Relaxed structures: Fm-3m Ag(100) on F-43m HfPdSn(100)

5 cells of Ag(100) on 2 of HfPdSn(100), with [031] along [001]; the film is strained by −2.4% and −2.4% in the plane and +3.2% along its normal. The learned potential PET-MAD placed the film on the substrate, for up to three pairs of terminations. DFT then relaxed up to 6 Å on each side of the interface, with the rest of the substrate held and the rest of the film rigid, and the same atoms of each slab alone.

The interface (30 Ag, 14 Hf, 14 Pd and 14 Sn atoms), relaxed in r2SCAN+rVV10:
72
Lattice="4.4555 4.4555 0 -4.4555 4.4555 0 0 0 48" pbc="T T F"
Pd -2.224 4.452 7.247
Sn 2.229 2.405 8.391
Sn 2.229 6.503 8.393
Hf 0.012 4.457 8.618
Hf 4.443 4.459 8.616
Pd 0.001 2.229 10.134
Pd 0 6.684 10.135
Hf 2.229 2.232 11.682
Sn -4.453 4.456 11.7
Sn -0.002 4.456 11.701
Hf 2.229 6.68 11.682
Pd -2.228 4.455 13.257
Pd 2.228 4.455 13.257
Hf 0 0 14.832
Sn -2.228 2.228 14.832
Sn 2.228 2.228 14.832
Hf 0 4.455 14.832
Pd 0 2.228 16.408
Pd 0 6.683 16.408
Sn 0 0 17.983
Hf -2.228 2.228 17.983
Hf 2.228 2.228 17.983
Sn 0 4.455 17.983
Pd -2.228 4.455 19.558
Pd 2.228 4.455 19.558
Hf 0 0 21.134
Sn -2.228 2.228 21.134
Sn 2.228 2.228 21.134
Hf 0 4.455 21.134
Pd 0 2.228 22.709
Pd 0 6.683 22.709
Sn 0.002 0.005 24.276
Sn -0.003 4.449 24.276
Hf -2.222 6.68 24.282
Hf 2.221 6.684 24.282
Pd -2.229 4.454 25.848
Pd 2.227 4.454 25.828
Hf 0.011 4.498 27.426
Sn -2.152 6.68 27.443
Sn 2.148 6.681 27.443
Hf -0.014 8.862 27.426
Pd -0.002 2.224 28.712
Ag -0.005 6.68 29.418
Ag 1.945 3.1 30.33
Ag 2.502 5.81 30.33
Ag -0.863 4.189 30.357
Ag -3.601 4.714 30.358
Ag -0.004 2.224 32.324
Ag -2.675 3.104 32.425
Ag 3.568 3.994 32.396
Ag 0.879 4.911 32.395
Ag -1.789 5.801 32.422
Ag 1.77 3.119 34.485
Ag -0.892 4.002 34.498
Ag -3.571 4.903 34.498
Ag 2.679 5.785 34.486
Ag -0.004 6.68 34.505
Ag -0.004 2.225 36.596
Ag -2.677 3.116 36.596
Ag 3.561 4.007 36.596
Ag 0.888 4.898 36.596
Ag -1.786 5.789 36.596
Ag 1.774 3.111 38.709
Ag -0.899 4.003 38.709
Ag -3.573 4.894 38.709
Ag 2.665 5.785 38.709
Ag -0.008 6.676 38.709
Ag -0.009 2.222 40.788
Ag -2.682 3.113 40.788
Ag 3.556 4.004 40.788
Ag 0.883 4.895 40.788
Ag -1.791 5.786 40.788

The slab of F-43m HfPdSn(100) alone (14 Hf, 14 Pd and 14 Sn atoms), relaxed in r2SCAN+rVV10:
42
Lattice="4.4555 4.4555 0 -4.4555 4.4555 0 0 0 34.56" pbc="T T F"
Pd -2.224 4.452 6.539
Sn 2.229 2.405 7.683
Sn 2.229 6.503 7.685
Hf 0.012 4.457 7.911
Hf 4.443 4.459 7.908
Pd 0.001 2.229 9.427
Pd 0 6.684 9.428
Hf 2.229 2.232 10.974
Sn -4.453 4.456 10.992
Sn -0.002 4.456 10.993
Hf 2.229 6.68 10.974
Pd -2.228 4.455 12.55
Pd 2.228 4.455 12.55
Hf 0 0 14.125
Sn -2.228 2.228 14.125
Sn 2.228 2.228 14.125
Hf 0 4.455 14.125
Pd 0 2.228 15.7
Pd 0 6.683 15.7
Sn 0 0 17.275
Hf -2.228 2.228 17.275
Hf 2.228 2.228 17.275
Sn 0 4.455 17.275
Pd -2.228 4.455 18.851
Pd 2.228 4.455 18.851
Hf 0 0 20.426
Sn -2.228 2.228 20.426
Sn 2.228 2.228 20.426
Hf 0 4.455 20.426
Pd 0 2.228 22.001
Pd 0 6.683 22.001
Sn -0.001 0 23.561
Hf -2.227 2.227 23.582
Hf 2.226 2.228 23.582
Sn -0.001 4.455 23.56
Pd -2.228 4.455 25.121
Pd 2.227 4.455 25.121
Hf -0.001 4.477 26.659
Hf -0.001 8.889 26.658
Sn -2.081 6.683 26.853
Sn 2.078 6.683 26.853
Pd -0.001 2.227 28.055

The strained slab of Fm-3m Ag(100) alone (30 Ag atoms), relaxed in r2SCAN+rVV10:
30
Lattice="4.4555 4.4555 0 -4.4555 4.4555 0 0 0 24" pbc="T T F"
Ag 1.778 3.117 6.755
Ag -0.895 4.008 6.755
Ag -3.569 4.899 6.755
Ag 2.669 5.791 6.755
Ag -0.004 6.682 6.755
Ag -0.004 2.225 8.835
Ag -2.677 3.116 8.835
Ag 3.56 4.008 8.835
Ag 0.887 4.899 8.835
Ag -1.786 5.79 8.835
Ag 1.779 3.117 10.947
Ag -0.894 4.008 10.947
Ag -3.567 4.899 10.947
Ag 2.671 5.79 10.947
Ag -0.003 6.681 10.947
Ag -0.002 2.226 13.053
Ag -2.675 3.117 13.053
Ag 3.563 4.008 13.053
Ag 0.889 4.899 13.053
Ag -1.784 5.79 13.053
Ag 1.776 3.113 15.166
Ag -0.898 4.004 15.166
Ag -3.571 4.895 15.166
Ag 2.667 5.786 15.166
Ag -0.007 6.677 15.166
Ag -0.007 2.223 17.245
Ag -2.68 3.114 17.245
Ag 3.558 4.005 17.245
Ag 0.884 4.896 17.245
Ag -1.789 5.787 17.245
